Relaxed structures: VW on amorphous SiO2

The learned potential PET-MAD made the oxide and the electrode by melting and quenching. DFT then relaxed the atoms toward forces of 0.1 eV/Å.

A periodic stack of oxide and electrode (O68Si34V41W41), relaxed in r2SCAN:
184
Lattice="10.5 0 0 0 10.5 0 0 0 24.6638" pbc="T T T"
Si 6.71 5.396 0.441
O 9.189 3.184 0.508
Si 3.915 6.429 0.549
O 5.408 10.085 0.526
Si 4.078 0.561 0.608
O 8.034 10.336 0.701
O 3.096 5.036 0.781
O 0.764 6.129 0.798
Si 0.335 7.698 0.797
O 5.449 6.235 0.929
O 9.224 7.688 0.993
O 2.872 10.088 1.032
O 1.012 3.486 1.482
Si 1.648 4.988 1.523
O 4.027 1.823 1.63
O 7.836 5.412 1.605
O 3.373 7.522 1.573
Si 10.034 2.886 1.882
O 1.069 8.531 1.995
Si 8.437 0.505 2.143
O 9.901 1.246 2.077
Si 8.473 6.802 2.13
Si 2.664 8.87 2.064
O 7.444 1.741 2.479
O 5.662 3.599 2.845
O 7.24 7.639 2.761
Si 4.358 2.589 2.999
O 1.812 5.383 3.087
O 9.635 6.539 3.217
O 9.568 3.609 3.269
O 8.218 9.964 3.375
O 3.356 9.274 3.465
Si 6.577 2.457 3.608
O 3.188 3.308 3.797
O 5.21 1.559 3.989
Si 7.403 8.679 3.986
Si 2.239 4.489 4.362
O 5.893 9.011 4.554
Si 9.73 6.851 4.801
Si 4.238 9.181 4.827
Si 9.83 3.745 4.943
O 7.16 2.797 5.048
O 0.989 3.707 5.027
O 8.482 7.945 5.033
O 0.753 7.269 5.232
O 9.421 5.372 5.475
O 2.81 5.487 5.498
O 3.647 7.832 5.609
O 3.821 10.408 5.795
Si 2.154 6.917 6.195
V 5.784 2.293 6.48
V 8.407 2.613 6.552
V 9.259 0.324 7.165
W 0.37 2.313 7.249
W 6.971 9.053 7.567
W 1.849 9.678 7.623
W 4.49 0.142 7.723
V 9.091 4.941 7.682
W 4.391 7.98 7.668
W 10.025 8.446 7.947
W 4.342 5.327 7.957
V 6.832 1.2 8.116
V 1.092 4.47 8.197
V 6.919 3.935 8.276
V 6.467 6.509 8.643
W 2.012 7.092 8.666
W 4.68 2.878 8.815
V 2.578 1.656 9.023
V 0.517 0.441 9.132
W 9.247 2.672 9.121
V 8.415 7.542 9.609
W 8.398 10.316 9.552
V 3.123 9.368 9.749
W 6 9.076 9.886
W 2.808 4.905 10.114
W 0.066 5.612 10.064
V 4.339 7.016 10.133
V 8.085 5.05 10.316
W 0.185 8.712 10.377
V 5.614 4.739 10.474
W 4.896 0.863 10.618
V 7.164 2.589 10.595
W 0.971 2.889 10.603
V 2.159 0.213 11.425
W 9.784 0.913 11.458
V 6.626 6.981 11.464
W 3.428 2.875 11.606
W 2.095 7.377 11.763
W 8.085 9.02 11.98
V 9.65 6.621 12.094
W 4.544 8.869 12.215
W 6.958 0.848 12.366
V 9.252 3.444 12.382
W 4.311 5.644 12.449
W 1.356 4.83 12.737
W 5.795 3.127 12.85
V 7.33 5.233 12.944
W 0.022 9.404 12.98
W 1.303 1.676 13.161
V 4.199 0.948 13.307
W 2.463 9.444 13.855
W 9.023 0.96 14.143
W 5.956 7.384 14.079
V 8.482 7.651 14.142
W 3.183 3.489 14.306
V 9.56 5.217 14.338
W 0.614 7.335 14.292
W 3.28 6.645 14.545
V 6.741 10.026 14.481
V 0.171 3.003 14.84
V 7.848 3.194 14.841
W 5.502 4.765 14.967
V 4.533 9.442 15.21
V 5.489 1.912 15.256
W 0.894 0.224 15.558
V 3.15 1.151 15.663
W 1.371 5.186 15.823
V 9.403 9.355 15.83
W 7.61 5.833 15.922
W 2.1 8.091 16.358
V 7.591 0.741 16.492
V 9.929 6.813 16.577
V 4.883 7.2 16.589
W 7.15 8.492 16.583
W 3.855 4.064 16.71
V 9.643 4.262 16.827
V 9.775 1.783 16.895
V 6.636 3.259 17.041
V 1.616 2.518 17.076
V 5.569 0.071 17.195
V 2.67 6.119 17.709
V 5.909 5.812 17.788
O 6.742 1.47 18.236
O 9.13 1.944 18.943
O 2.117 2.15 19.006
Si 6.956 8.602 19.111
Si 0.303 2.231 19.248
O 6.42 7.003 19.46
Si 7.642 1.843 19.551
O 1.792 5.966 19.606
O 4.608 2.831 19.663
O 7.116 3.32 19.985
O 0.191 3.771 19.971
O 5.892 9.585 20.103
Si 3.172 2.344 20.212
O 8.075 8.809 20.425
O 0.387 1.231 20.585
Si 5.66 3.566 20.648
Si 1.388 4.611 20.608
O 5.331 5.134 20.712
O 7.569 0.924 20.87
Si 6.349 6.369 20.95
Si 1.762 6.954 20.995
O 3.475 1.057 21.116
O 2.573 3.608 21.054
O 3.297 7.337 21.155
Si 7.111 9.89 21.205
O 0.854 8.235 21.322
O 7.786 5.796 21.4
O 1.204 5.666 21.844
O 5.718 7.42 22.004
Si 0.263 0.89 22.143
O 5.502 2.977 22.143
Si 4.2 7.819 22.401
O 9.799 10.093 22.428
Si 3.227 0.34 22.536
Si 10.4 8.587 22.619
O 3.948 9.395 22.585
O 1.642 0.284 22.726
O 9.232 7.505 22.668
O 7.971 3.099 22.81
Si 8.574 6.065 22.796
O 6.922 9.815 22.849
O 10.402 2.242 22.98
O 9.639 4.902 23.196
Si 6.497 2.914 23.41
Si 9.371 3.341 23.567
O 3.753 6.981 23.701
O 3.802 1.17 23.795
O 7.402 6.178 23.885
O 0.696 8.389 24.031
O 6.488 1.532 24.159
Si 6.763 10.475 24.346
O 6.163 3.993 24.551

A periodic stack of oxide and electrode (O68Si34V41W41), relaxed in r2SCAN:
184
Lattice="10.5 0 0 0 10.5 0 0 0 27.1314" pbc="T T T"
O 6.573 7.492 0.23
O 5.221 5.22 0.653
Si 3.053 8.281 0.655
O 9.064 3.62 0.876
Si 4.933 3.658 0.915
O 6.378 2.917 0.984
Si 10.445 4.482 1.035
Si 5.628 6.666 1.244
O 6.895 9.97 1.156
O 1.277 3.578 1.27
O 4.265 7.519 1.413
Si 7.823 3.004 1.74
O 2.3 9.182 1.747
O 2.272 1.292 2.077
O 3.881 3.446 2.145
O 8.246 1.51 2.172
Si 2.34 2.892 2.287
O 10.222 5.446 2.31
Si 7.61 0.051 2.478
O 6.481 6.402 2.602
Si 2.126 10.361 2.825
O 8.756 9.51 2.911
O 7.535 3.938 3.025
O 0.685 10.194 3.522
O 6.475 0.187 3.612
Si 7.116 5.353 3.672
O 10.455 7.642 3.664
O 1.884 3.239 3.792
Si 10.064 6.088 3.785
Si 9.989 9.171 3.906
O 3.254 10.278 3.983
O 8.504 5.946 4.283
O 4.231 7.137 4.483
O 5.897 5.029 4.728
O 0.628 5.357 4.78
Si 1.718 4.195 5.073
Si 6.351 10.487 5.213
Si 4.528 5.713 5.252
O 3.216 4.802 5.406
O 9.568 9.321 5.434
O 6.086 8.876 5.492
Si 3.516 0.058 5.554
O 4.985 0.733 5.695
Si 4.735 8.047 5.767
O 7.685 0.534 5.911
O 2.375 0.959 6.186
O 1.159 3.267 6.273
O 3.591 9.072 6.286
O 4.939 6.609 6.647
Si 8.958 10.238 6.664
O 10.277 0.911 6.766
Si 1.166 1.77 6.892
O 1.42 1.763 8.488
V 5.784 6.064 8.478
V 10.291 0.246 8.845
W 8.259 9.294 8.935
W 7.88 4.173 8.95
V 8.287 6.796 9.052
V 2.508 8.35 9.231
W 7.774 1.45 9.435
V 1.727 6.661 9.406
V 5.965 8.052 9.644
V 5.628 3.843 9.778
V 2.932 2.03 9.903
V 10.418 8.278 10.124
V 4.157 6.379 10.344
W 0.159 2.145 10.38
W 9.785 5.163 10.358
V 2.07 4.431 10.775
W 3.859 10.082 10.903
W 6.533 10.189 10.994
W 6.75 5.698 11.056
V 1.234 10.302 11.072
V 9.053 10.42 11.184
V 5.386 1.857 11.364
W 8.266 2.976 11.397
V 8.306 7.706 11.529
V 2.498 8.137 11.76
W 4.234 3.972 11.934
W 2.506 1.843 12.235
W 0.725 6.338 12.152
W 5.502 8.071 12.191
W 0.389 3.617 12.498
V 10.495 8.915 12.659
V 8.814 5.318 12.823
V 10.101 0.967 12.988
V 4.087 6.275 13.023
W 7.078 1.276 13.33
W 6.496 4.037 13.251
W 4.779 10.441 13.396
V 7.817 9.407 13.652
V 2.56 4.424 13.85
W 6.831 6.753 13.959
W 2.11 10.158 14.027
V 9.4 7.264 14.136
W 8.965 3.164 14.169
W 1.646 7.447 14.302
W 4.273 2.292 14.364
W 1.032 1.994 14.744
W 4.344 8.214 14.803
W 0.369 4.984 14.916
W 4.968 4.775 15.344
W 10.355 9.444 15.282
W 8.7 0.874 15.595
W 6.87 2.817 15.649
V 8.241 5.369 15.633
W 6.055 0.097 15.927
V 2.903 6.195 16.115
W 3.486 0.423 16.289
W 8.105 8.295 16.251
W 2.364 3.427 16.43
V 0.123 6.943 16.491
V 5.968 6.762 16.631
V 2.078 8.728 16.556
V 0.969 0.727 17.036
W 9.579 3.126 17.014
V 4.909 2.556 17.092
V 4.413 8.583 17.39
W 6.788 4.459 17.794
W 0.755 5.004 17.82
W 9.155 0.137 18.01
V 7.216 1.603 18.047
V 3.897 4.987 17.976
V 8.613 6.266 18.039
V 10.246 8.48 18.174
W 6.824 9.033 18.341
V 3.169 2.04 18.535
V 2.385 7.15 18.486
W 4.959 0.309 18.7
V 0.864 2.608 18.688
V 2.308 9.935 18.793
W 5.48 6.596 19.012
V 8.397 3.205 19.248
W 5.619 2.945 19.55
O 9.218 7.163 19.634
V 4.188 8.581 19.793
Si 0.412 9.046 20.475
O 0.648 2.427 20.792
O 1.589 10.257 20.967
O 10.381 5.144 21.087
Si 9.745 6.657 21.073
O 9.538 9.692 21.204
O 8.822 3.099 21.526
O 0.452 7.67 21.478
Si 10.363 3.645 21.62
Si 1.284 1.159 21.722
O 6.235 2.898 22.028
O 8.467 6.631 22.081
O 2.504 1.945 22.45
Si 7.735 2.279 22.433
O 7.983 0.72 22.56
O 3.305 7.217 22.585
Si 9.355 10.346 22.645
O 0.139 0.843 22.844
O 6.083 7.712 22.837
O 2.982 4.591 22.943
O 0.549 3.605 23.089
Si 7.316 6.69 23.189
Si 2.124 3.266 23.343
O 6.559 5.27 23.352
Si 6.265 3.72 23.519
Si 4.6 7.729 23.485
Si 3.003 6.019 23.708
O 7.654 2.952 23.933
O 9.267 9.344 23.89
O 4.26 9.189 24.049
O 5.017 3.35 24.424
O 4.347 6.494 24.569
O 8.01 7.144 24.581
O 1.762 6.009 24.733
O 2.472 2.882 24.866
Si 9.071 8.275 25.077
O 4.244 0.951 25.261
Si 3.975 2.517 25.345
O 10.477 7.642 25.504
Si 4.525 9.893 25.478
O 6.064 9.631 25.853
Si 1.004 6.546 26.072
O 8.497 8.995 26.403
O 3.584 9.266 26.618
O 4.109 3.026 26.835
O 0.208 5.349 26.819
Si 7.006 9.013 27.007
O 2.039 7.208 27.123

A periodic stack of oxide and electrode (O68Si34V41W41), relaxed in r2SCAN:
184
Lattice="10.5 0 0 0 10.5 0 0 0 27.5883" pbc="T T T"
O 5.12 1.872 0.337
Si 9.321 7.728 0.931
O 3.108 0.514 1.167
O 7.901 8.381 1.361
Si 6.489 9.167 1.366
O 10.423 8.731 1.512
O 9.672 6.271 1.588
O 6.374 0.231 1.937
Si 5.573 1.64 1.868
O 0.906 0.457 2.207
O 5.576 8.279 2.357
Si 2.439 0.916 2.649
O 6.139 3.026 2.589
O 1.666 6.154 2.69
Si 10.432 9.809 2.683
Si 0.085 5.788 2.847
O 4.193 1.852 2.882
O 3.8 4.57 2.988
O 0.005 4.201 3.107
O 8.935 10.342 3.112
O 1.837 2.299 3.377
Si 4.745 3.357 3.451
Si 2.902 5.771 3.68
Si 5.351 7.685 3.829
O 2.967 10.297 3.767
O 3.879 7.039 3.852
Si 0.473 2.935 4.023
O 0.515 9.133 4.034
O 9.967 6.563 4.145
O 9.598 2.074 4.167
O 6.453 6.547 4.303
Si 8.734 0.749 4.454
O 7.152 0.999 4.8
O 4.922 3.531 5.038
O 5.501 8.832 4.957
O 2.313 5.398 5.133
Si 3.152 10.352 5.373
O 0.901 3.284 5.535
O 4.402 0.904 5.568
Si 0.326 9.607 5.562
Si 9.927 6.778 5.724
O 9.434 10.436 5.699
Si 6.887 6.331 5.855
O 1.612 0.04 5.952
Si 5.998 0.936 5.952
O 8.358 6.972 6.18
O 6.8 4.784 6.266
O 0.15 8.141 6.302
Si 1.544 4.546 6.374
O 3.581 9.123 6.428
Si 5.592 3.733 6.519
O 0.017 5.475 6.48
Si 5.233 8.74 6.649
O 5.841 7.165 6.809
O 6.168 2.247 6.903
O 6.226 10.134 6.905
O 4.617 4.05 7.771
V 8.842 7.811 8.408
V 2.631 4.457 8.616
W 0.066 5.454 8.672
V 3.543 9.127 8.655
V 1.589 7.32 8.881
V 5.686 10.007 8.919
V 1.937 1.795 9.042
V 5.73 7.408 8.967
V 4.926 2.356 9.12
W 0.142 9.817 9.527
V 5.308 4.57 9.848
W 8.938 1.059 9.941
W 7.752 5.902 9.897
W 0.136 3.302 10.01
W 3.678 6.539 10.066
W 7.399 3.1 10.158
W 7.626 8.864 10.304
W 3.511 0.512 10.535
W 10.012 7.464 10.507
V 2.865 3.283 10.754
V 1.84 8.725 10.826
V 6.359 0.636 11.031
V 4.787 8.885 11.112
W 1.553 5.611 11.174
W 0.944 1.208 11.389
V 9.523 4.978 11.429
V 5.858 6.705 11.622
V 5.185 2.572 11.73
W 8.967 2.276 12.342
W 9.529 9.773 12.302
W 7.08 4.358 12.351
V 8.182 6.986 12.357
W 3.177 7.459 12.546
W 4.112 4.729 12.753
W 1.049 3.718 12.9
W 6.892 9.273 12.875
V 1.817 9.944 12.945
V 3.069 1.88 13.047
W 0.334 7.447 13.106
W 4.377 10.103 13.517
W 6.582 1.385 13.586
V 0.277 1.561 13.989
V 9.542 5.323 14.004
W 2.127 5.763 14.397
W 4.868 7.506 14.41
V 6.78 5.679 14.479
V 8.499 0.348 14.615
W 5.476 3.389 14.689
W 8.358 7.825 14.67
V 2.357 8.422 14.823
V 2.721 3.268 15.043
W 8.314 3.302 14.974
W 0.016 9.441 14.983
W 2.187 0.528 15.361
V 6.47 9.712 15.473
V 4.572 1.172 15.652
V 0.246 3.944 15.765
V 4.393 5.29 15.79
V 0.339 6.882 15.989
V 4.107 9.404 16.428
W 9.961 1.067 16.554
W 6.884 1.707 16.641
W 8.673 5.804 16.648
W 6.133 7.318 16.694
V 6.575 4.498 17.007
W 3.023 7.235 17.036
V 2.256 4.905 17.067
W 8.657 8.764 17.07
W 1.7 2.28 17.337
W 4.416 3.096 17.402
W 1.375 9.35 17.529
W 8.821 3.148 17.586
V 6.053 9.99 17.85
W 3.378 0.522 18.131
V 0.165 4.848 18.209
V 0.27 7.216 18.32
V 8.369 0.309 18.493
V 4.709 5.537 18.456
V 7.479 7.104 18.698
W 4.751 8.015 18.867
V 2.588 3.96 19.458
V 2.473 5.82 19.593
Si 0.858 9.414 20.095
O 8.153 10.402 20.261
O 0.684 0.454 20.727
O 7.629 7.744 20.751
O 10.061 8.656 20.907
O 4.648 8.338 21.09
O 2.086 8.853 21.087
Si 8.527 9.119 21.143
Si 6.056 7.321 21.21
O 5.597 5.71 21.466
O 3.05 6.395 21.565
Si 3.192 8.042 21.826
O 1.365 2.559 21.978
O 3.569 3.933 22.11
Si 0.789 1.038 22.198
Si 4.228 5.414 22.258
O 8.094 9.45 22.686
Si 2.218 3.518 22.95
O 6.24 7.685 22.856
O 9.972 0.978 23.215
O 1.664 0.155 23.318
O 1.403 4.856 23.391
O 3.196 8.144 23.44
Si 7.162 8.651 23.746
O 4.344 5.829 23.821
O 2.603 2.724 24.296
Si 0.388 0.211 24.377
Si 3.622 7.073 24.602
O 8.18 7.819 24.697
O 6.235 9.56 24.766
Si 1.137 5.437 24.902
O 10.398 6.472 24.865
O 10.403 9.268 24.962
Si 9.65 7.841 25.34
O 2.385 6.367 25.375
O 0.695 1.316 25.553
Si 1.714 2.596 25.655
O 4.466 7.889 25.705
O 1 4.076 25.83
Si 5.212 9.304 26.013
O 4.141 0.023 26.27
O 2.751 2.27 26.84
O 9.477 7.696 26.932
Si 3.748 1.131 27.403
O 5.99 9.157 27.425
